Relaxed structures: P-3m1 Er2O2Se(0001) on F-43m InP(110)

10 cells of Er2O2Se(0001) on 5 of InP(110), with [14-50] along [1-11]; the film is strained by +4.6% and −4.7% in the plane and +0.3% along its normal. The learned potential PET-MAD placed the film on the substrate, for up to three pairs of terminations. DFT then relaxed up to 6 Å on each side of the interface, with the rest of the substrate held and the rest of the film rigid, and the same atoms of each slab alone.

The interface (60 Er, 55 In, 60 O, 55 P and 30 Se atoms), relaxed in r2SCAN+rVV10:
260
Lattice="-8.3241 5.886 0 -4.162 -11.772 0 0 0 56" pbc="T T F"
P -6.245 -7.537 6.842
P -10.407 -1.651 6.842
P -6.245 -1.651 6.842
P -2.083 -1.651 6.842
P -6.245 4.235 6.842
In -8.327 -6.304 7.503
In -4.165 -6.304 7.503
In -8.327 -0.418 7.503
In -4.165 -0.418 7.503
In -8.327 5.468 7.503
In -6.24 -8.842 9.062
In -10.403 -2.956 9.062
In -6.24 -2.956 9.062
In -2.079 -2.956 9.062
In -6.24 2.93 9.062
P -4.16 -10.306 9.162
P -8.322 -4.42 9.162
P -4.16 -4.42 9.162
P -8.322 1.466 9.162
P -4.16 1.466 9.162
P -6.242 -7.389 11.196
P -10.404 -1.503 11.196
P -6.242 -1.503 11.196
P -2.08 -1.503 11.196
P -6.242 4.383 11.196
In -8.322 -5.907 11.256
In -4.16 -5.907 11.256
In -8.322 -0.021 11.256
In -4.16 -0.021 11.256
In -8.322 5.865 11.256
P -4.162 -10.3 13.302
In -6.243 -8.829 13.302
P -8.324 -4.414 13.302
P -4.162 -4.415 13.302
In -10.405 -2.943 13.302
In -6.243 -2.943 13.302
In -2.081 -2.943 13.302
P -8.324 1.471 13.302
P -4.162 1.471 13.302
In -6.243 2.943 13.302
P -6.243 -7.357 15.383
In -8.324 -5.886 15.383
In -4.162 -5.886 15.383
P -10.405 -1.472 15.383
P -6.243 -1.472 15.383
P -2.081 -1.472 15.383
In -8.324 0 15.383
In -4.162 0 15.383
In 0 0 15.383
P -6.243 4.414 15.383
P -4.162 -10.3 17.464
In -6.243 -8.829 17.464
P -8.324 -4.414 17.464
P -4.162 -4.415 17.464
In -10.405 -2.943 17.464
In -6.243 -2.943 17.464
In -2.081 -2.943 17.464
P -8.324 1.471 17.464
P -4.162 1.471 17.464
In -6.243 2.943 17.464
P -6.243 -7.357 19.545
In -8.324 -5.886 19.545
In -4.162 -5.886 19.545
P -10.405 -1.472 19.545
P -6.243 -1.472 19.545
P -2.081 -1.472 19.545
In -8.324 0 19.545
In -4.162 0 19.545
In 0 0 19.545
P -6.243 4.414 19.545
P -4.162 -10.3 21.626
In -6.243 -8.829 21.626
P -8.324 -4.414 21.626
P -4.162 -4.415 21.626
In -10.405 -2.943 21.626
In -6.243 -2.943 21.626
In -2.081 -2.943 21.626
P -8.324 1.471 21.626
P -4.162 1.471 21.626
In -6.243 2.943 21.626
P -6.241 -7.368 23.726
P -10.412 -7.343 23.676
In -8.319 -5.886 23.722
In -4.173 -5.868 23.747
P -10.417 -1.476 23.716
P -6.244 -1.516 23.745
P -2.093 -1.5 23.714
In -8.32 -0.019 23.683
In -4.168 -0.034 23.66
In -0.024 -0.011 23.679
P -8.325 1.53 25.73
P -4.144 1.499 25.709
P -4.195 -10.318 25.783
P -8.359 -4.432 25.834
In -10.446 -2.957 25.8
In -2.127 -2.964 25.818
In -6.193 2.985 25.769
In -6.239 -8.777 25.869
P -4.169 -4.465 25.916
In -6.264 -3 25.857
In -8.412 -0.332 27.396
In -4.219 -0.33 27.4
In -8.282 5.463 27.461
In -4.165 -6.183 27.858
In -8.366 -5.96 27.871
P -6.276 -7.474 28.028
P -10.4 -1.715 28.02
P -6.328 -1.555 27.971
P -2.139 -1.612 27.977
P -6.194 4.174 27.98
O -8.582 -5.064 29.891
O -4.267 -5.982 30.165
O -3.709 -9.655 30.325
O -6.006 0.95 30.427
O -9.652 2.05 30.394
O -7.474 -8.5 30.546
O -4.973 -2.608 30.474
O -8.818 -1.374 30.477
O -2.306 -0.112 30.532
O -7.037 4.531 30.645
Er -9.815 -3.343 30.669
Er -5.255 -8.121 30.756
Er -2.842 -2.2 30.858
Er -6.65 -1.08 30.903
Er -9.01 -6.964 30.988
Er -10.341 0.108 30.979
Er -7.558 2.469 30.991
Er -4.324 -11.578 31.15
Er -5.612 -4.494 31.102
Er -3.891 1.312 31.119
Se -2.9 -7.722 32.849
Se -6.616 -6.516 32.838
Se -7.438 -3.054 32.835
Se -10.324 -5.276 32.913
Se -3.601 -4.185 32.928
Se -5.783 -9.991 32.977
Se -0.805 -1.849 32.981
Se -4.522 -0.689 32.972
Se -8.237 0.515 32.954
Se -5.391 2.892 33
Er -3.553 -9.671 34.885
Er -7.303 -8.495 34.895
Er -4.38 -6.151 34.881
Er -8.129 -4.963 34.879
Er -1.451 -3.791 34.907
Er -5.216 -2.611 34.892
Er -8.964 -1.44 34.872
Er -2.31 -0.258 34.887
Er -6.046 0.912 34.895
Er -6.888 4.458 34.889
O -4.277 -11.682 35.449
O -5.11 -8.15 35.449
O -8.855 -6.973 35.449
O -2.196 -5.796 35.449
O -5.942 -4.619 35.449
O -9.688 -3.441 35.449
O -3.028 -2.264 35.449
O -6.774 -1.087 35.449
O -3.861 1.267 35.449
O -7.607 2.444 35.449
O -3.514 -9.628 37.128
O -7.26 -8.451 37.128
O -4.346 -6.096 37.128
O -8.092 -4.919 37.128
O -1.433 -3.742 37.128
O -5.179 -2.565 37.128
O -8.925 -1.388 37.128
O -2.265 -0.21 37.128
O -6.011 0.967 37.128
O -6.843 4.498 37.128
Er -4.247 -11.64 37.688
Er -5.08 -8.108 37.688
Er -8.826 -6.931 37.688
Er -2.166 -5.754 37.688
Er -5.912 -4.577 37.688
Er -9.658 -3.399 37.688
Er -2.999 -2.222 37.688
Er -6.745 -1.045 37.688
Er -3.831 1.309 37.688
Er -7.577 2.487 37.688
Se -5.77 -10.067 39.655
Se -2.856 -7.712 39.655
Se -6.602 -6.535 39.655
Se -10.348 -5.358 39.655
Se -3.688 -4.181 39.655
Se -7.434 -3.003 39.655
Se -0.775 -1.826 39.655
Se -4.521 -0.649 39.655
Se -8.267 0.528 39.655
Se -5.353 2.883 39.655
Er -3.545 -9.67 41.623
Er -7.291 -8.493 41.623
Er -4.378 -6.138 41.623
Er -8.124 -4.961 41.623
Er -1.464 -3.784 41.623
Er -5.21 -2.607 41.623
Er -8.956 -1.429 41.623
Er -2.297 -0.252 41.623
Er -6.043 0.925 41.623
Er -6.875 4.457 41.623
O -4.277 -11.682 42.183
O -5.11 -8.15 42.183
O -8.855 -6.973 42.183
O -2.196 -5.796 42.183
O -5.942 -4.619 42.183
O -9.688 -3.441 42.183
O -3.028 -2.264 42.183
O -6.774 -1.087 42.183
O -3.861 1.267 42.183
O -7.607 2.444 42.183
O -3.514 -9.628 43.863
O -7.26 -8.451 43.863
O -4.346 -6.096 43.863
O -8.092 -4.919 43.863
O -1.433 -3.742 43.863
O -5.179 -2.565 43.863
O -8.925 -1.388 43.863
O -2.265 -0.21 43.863
O -6.011 0.967 43.863
O -6.843 4.498 43.863
Er -4.245 -11.641 44.457
Er -5.078 -8.11 44.457
Er -8.824 -6.932 44.457
Er -2.164 -5.755 44.457
Er -5.91 -4.578 44.457
Er -9.656 -3.401 44.457
Er -2.997 -2.223 44.457
Er -6.742 -1.046 44.457
Er -3.829 1.308 44.457
Er -7.575 2.485 44.457
Se -5.767 -10.072 46.467
Se -2.853 -7.717 46.467
Se -6.599 -6.54 46.467
Se -10.345 -5.363 46.467
Se -3.686 -4.185 46.467
Se -7.432 -3.008 46.467
Se -0.772 -1.831 46.467
Se -4.518 -0.654 46.467
Se -8.264 0.523 46.467
Se -5.351 2.878 46.467
Er -3.536 -9.676 48.48
Er -7.281 -8.499 48.48
Er -4.368 -6.144 48.48
Er -8.114 -4.967 48.48
Er -1.454 -3.79 48.48
Er -5.2 -2.613 48.48
Er -8.946 -1.435 48.48
Er -2.287 -0.258 48.48
Er -6.033 0.919 48.48
Er -6.865 4.451 48.48
O -4.25 -11.672 49.065
O -5.083 -8.14 49.065
O -8.829 -6.963 49.065
O -2.169 -5.786 49.065
O -5.915 -4.608 49.065
O -9.661 -3.431 49.065
O -3.002 -2.254 49.065
O -6.748 -1.077 49.065
O -3.834 1.278 49.065
O -7.58 2.455 49.065

The strained slab of P-3m1 Er2O2Se(0001) alone (60 Er, 60 O and 30 Se atoms), relaxed in r2SCAN+rVV10:
150
Lattice="-8.3241 5.886 0 -4.162 -11.772 0 0 0 32" pbc="T T F"
O -3.567 -9.657 6.734
O -7.313 -8.48 6.734
O -4.399 -6.126 6.734
O -8.145 -4.948 6.734
O -1.486 -3.771 6.734
O -5.232 -2.594 6.734
O -8.978 -1.417 6.734
O -2.318 -0.24 6.734
O -6.064 0.938 6.734
O -6.896 4.469 6.734
Er -4.268 -11.646 7.306
Er -5.1 -8.114 7.307
Er -8.846 -6.937 7.306
Er -2.187 -5.76 7.307
Er -5.932 -4.582 7.307
Er -9.678 -3.405 7.307
Er -3.019 -2.228 7.307
Er -6.765 -1.051 7.307
Er -3.851 1.304 7.307
Er -7.597 2.481 7.307
Se -5.799 -10.082 9.268
Se -2.886 -7.728 9.268
Se -6.632 -6.551 9.268
Se -10.377 -5.374 9.268
Se -3.718 -4.196 9.268
Se -7.464 -3.019 9.268
Se -0.805 -1.842 9.268
Se -4.551 -0.665 9.268
Se -8.296 0.512 9.268
Se -5.383 2.867 9.268
Er -3.575 -9.694 11.235
Er -7.321 -8.516 11.235
Er -4.407 -6.162 11.235
Er -8.153 -4.985 11.235
Er -1.494 -3.808 11.235
Er -5.24 -2.63 11.235
Er -8.986 -1.453 11.235
Er -2.326 -0.276 11.235
Er -6.072 0.901 11.235
Er -6.905 4.433 11.235
O -5.133 -8.169 11.794
O -8.879 -6.992 11.794
O -2.22 -5.814 11.794
O -5.966 -4.637 11.794
O -9.712 -3.46 11.794
O -3.052 -2.283 11.794
O -6.798 -1.106 11.794
O -0.139 0.072 11.794
O -3.885 1.249 11.794
O -7.631 2.426 11.794
O -3.538 -9.647 13.473
O -7.284 -8.469 13.473
O -4.37 -6.115 13.473
O -8.116 -4.938 13.473
O -1.457 -3.761 13.473
O -5.203 -2.583 13.473
O -8.948 -1.406 13.473
O -2.289 -0.229 13.473
O -6.035 0.948 13.473
O -6.867 4.48 13.473
Er -4.271 -11.658 14.034
Er -5.104 -8.127 14.034
Er -8.85 -6.949 14.034
Er -2.19 -5.772 14.034
Er -5.936 -4.595 14.034
Er -9.682 -3.418 14.034
Er -3.023 -2.241 14.034
Er -6.768 -1.063 14.034
Er -3.855 1.291 14.034
Er -7.601 2.468 14.034
Se -5.793 -10.085 16
Se -2.88 -7.731 16
Se -6.626 -6.553 16
Se -10.372 -5.376 16
Se -3.712 -4.199 16
Se -7.458 -3.022 16
Se -0.799 -1.845 16
Se -4.545 -0.667 16
Se -8.291 0.51 16
Se -5.377 2.864 16
Er -3.569 -9.688 17.968
Er -7.315 -8.511 17.968
Er -4.402 -6.157 17.968
Er -8.148 -4.98 17.968
Er -1.488 -3.802 17.968
Er -5.234 -2.625 17.968
Er -8.98 -1.448 17.968
Er -2.321 -0.271 17.968
Er -6.066 0.906 17.968
Er -6.899 4.438 17.968
O -5.133 -8.169 18.529
O -8.879 -6.992 18.529
O -2.22 -5.814 18.529
O -5.966 -4.637 18.529
O -9.712 -3.46 18.529
O -3.052 -2.283 18.529
O -6.798 -1.106 18.529
O -0.139 0.072 18.529
O -3.885 1.249 18.529
O -7.631 2.426 18.529
O -3.538 -9.647 20.208
O -7.284 -8.469 20.208
O -4.37 -6.115 20.208
O -8.116 -4.938 20.208
O -1.457 -3.761 20.208
O -5.203 -2.583 20.208
O -8.948 -1.406 20.208
O -2.289 -0.229 20.208
O -6.035 0.948 20.208
O -6.867 4.48 20.208
Er -4.269 -11.66 20.803
Er -5.102 -8.128 20.803
Er -8.848 -6.951 20.803
Er -2.188 -5.774 20.803
Er -5.934 -4.596 20.803
Er -9.68 -3.419 20.803
Er -3.021 -2.242 20.803
Er -6.766 -1.065 20.803
Er -3.853 1.29 20.803
Er -7.599 2.467 20.803
Se -5.791 -10.09 22.813
Se -2.877 -7.736 22.813
Se -6.623 -6.558 22.813
Se -10.369 -5.381 22.813
Se -3.71 -4.204 22.813
Se -7.455 -3.027 22.813
Se -0.796 -1.85 22.813
Se -4.542 -0.672 22.813
Se -8.288 0.505 22.813
Se -5.374 2.859 22.813
Er -3.559 -9.694 24.825
Er -7.305 -8.517 24.825
Er -4.392 -6.163 24.825
Er -8.138 -4.986 24.825
Er -1.478 -3.808 24.825
Er -5.224 -2.631 24.825
Er -8.97 -1.454 24.825
Er -2.311 -0.277 24.825
Er -6.057 0.9 24.825
Er -6.889 4.432 24.825
O -4.274 -11.69 25.41
O -5.107 -8.159 25.41
O -8.853 -6.981 25.41
O -2.193 -5.804 25.41
O -5.939 -4.627 25.41
O -9.685 -3.45 25.41
O -3.026 -2.272 25.41
O -6.772 -1.095 25.41
O -3.858 1.259 25.41
O -7.604 2.436 25.41
